Relaxed structures from a DFT study of the reaction SiMe3(NMe2) → SiMe3* + NMe2* (dissociative adsorption) on bare GaN(10-10)

They can include metastable forms and reference structures, such as a clean host or a free molecule. Learned potentials proposed many of the starting structures, and made any amorphous part.

A slab (C5Ga48H15N49Si), relaxed in r2SCAN+rVV10 with the first 48 atoms held:
118
Lattice="10.8451 0 0 -4.9375 9.0948 0 0 0 27.5" pbc="T T F"
N 8.517 0.959 6
N 0.464 2.475 6
N 3.256 3.991 6
N 6.048 5.507 6
N -2.005 7.022 6
N 0.787 8.538 6
Ga 1.319 0.9 6.248
Ga 4.111 2.416 6.248
Ga 6.903 3.932 6.249
Ga -1.15 5.448 6.248
Ga 1.642 6.964 6.248
Ga 4.434 8.479 6.248
Ga 6.825 0.746 6.797
Ga -1.228 2.262 6.797
Ga 1.564 3.777 6.797
Ga 4.356 5.293 6.797
Ga -3.697 6.809 6.797
Ga -0.904 8.325 6.797
N 3.105 0.939 6.881
N 5.898 2.455 6.882
N -2.156 3.97 6.882
N 0.637 5.486 6.881
N 3.429 7.002 6.882
N -4.624 8.518 6.882
N 7.118 0.207 8.729
N -0.935 1.723 8.729
N 1.857 3.238 8.729
N 4.649 4.754 8.729
N -3.404 6.27 8.729
N -0.612 7.786 8.729
Ga -0.011 0.02 8.779
Ga 2.781 1.536 8.779
Ga 5.574 3.052 8.779
Ga -2.48 4.567 8.779
Ga 0.313 6.083 8.779
Ga 3.105 7.599 8.779
N 1.699 0.199 9.649
Ga 8.215 1.515 9.622
N 4.491 1.715 9.649
Ga 0.162 3.03 9.622
N 7.283 3.232 9.65
Ga 2.955 4.546 9.622
N -0.77 4.747 9.649
Ga 5.746 6.062 9.622
N 2.023 6.262 9.649
Ga -2.306 7.578 9.622
N 4.815 7.778 9.649
Ga 0.486 9.093 9.622
Ga 1.407 0.757 11.513
N 8.503 0.959 11.483
Ga 4.185 2.279 11.498
N 0.468 2.468 11.477
Ga 6.975 3.78 11.514
N 3.256 3.99 11.475
Ga -1.079 5.31 11.502
N 6.051 5.499 11.477
Ga 1.719 6.821 11.504
N -1.997 7.034 11.483
Ga 4.511 8.345 11.502
N 0.789 8.534 11.472
Ga 9.597 2.289 12.338
Ga 1.544 3.813 12.341
Ga 4.337 5.33 12.341
Ga -3.709 6.842 12.337
Ga 6.791 0.755 12.383
N 3.115 0.974 12.425
N 5.863 2.465 12.425
N 8.673 3.992 12.394
N 0.615 5.511 12.386
N 3.419 7.034 12.386
Ga -0.894 8.358 12.383
N -4.634 8.544 12.394
N 7.095 0.203 14.247
N -0.917 1.694 14.236
N 1.883 3.199 14.225
N 4.668 4.711 14.224
N 7.455 6.239 14.236
N -0.596 7.803 14.244
Ga 2.798 1.487 14.312
Ga 5.605 3.012 14.311
Ga -2.46 4.533 14.321
Ga 0.319 6.078 14.307
Ga 3.105 7.591 14.308
Ga -4.93 9.08 14.322
Ga 0.09 3.176 14.844
Ga 5.663 6.202 14.844
Ga 8.14 1.642 14.864
Ga 2.877 4.689 14.867
Ga -2.372 7.71 14.864
N 1.703 0.192 15.121
N 7.287 3.225 15.12
N -0.763 4.748 15.109
N 2.021 6.264 15.063
N 4.81 7.774 15.11
N 4.481 1.735 15.324
Ga 0.506 9.053 15.263
H 2.268 3.933 16.944
H 3.853 4.794 16.929
Si 4.228 2.212 17.037
N 0.805 8.481 17.016
H 7.694 0.186 17.133
H -0.963 7.333 17.132
C 3.325 3.881 17.238
H 0.522 6.382 17.255
H 2.689 7.524 17.286
H 2.147 0.917 17.455
H 6.412 3.313 17.478
C 0.065 7.347 17.521
C 2.155 8.454 17.533
C 3.083 1.091 17.988
C 5.798 2.561 17.977
H 6.406 1.673 18.126
H 3.533 0.127 18.209
H 3.271 4.002 18.327
H -0.02 7.393 18.618
H 2.157 8.568 18.628
H 2.856 1.578 18.942
H 5.515 2.939 18.965
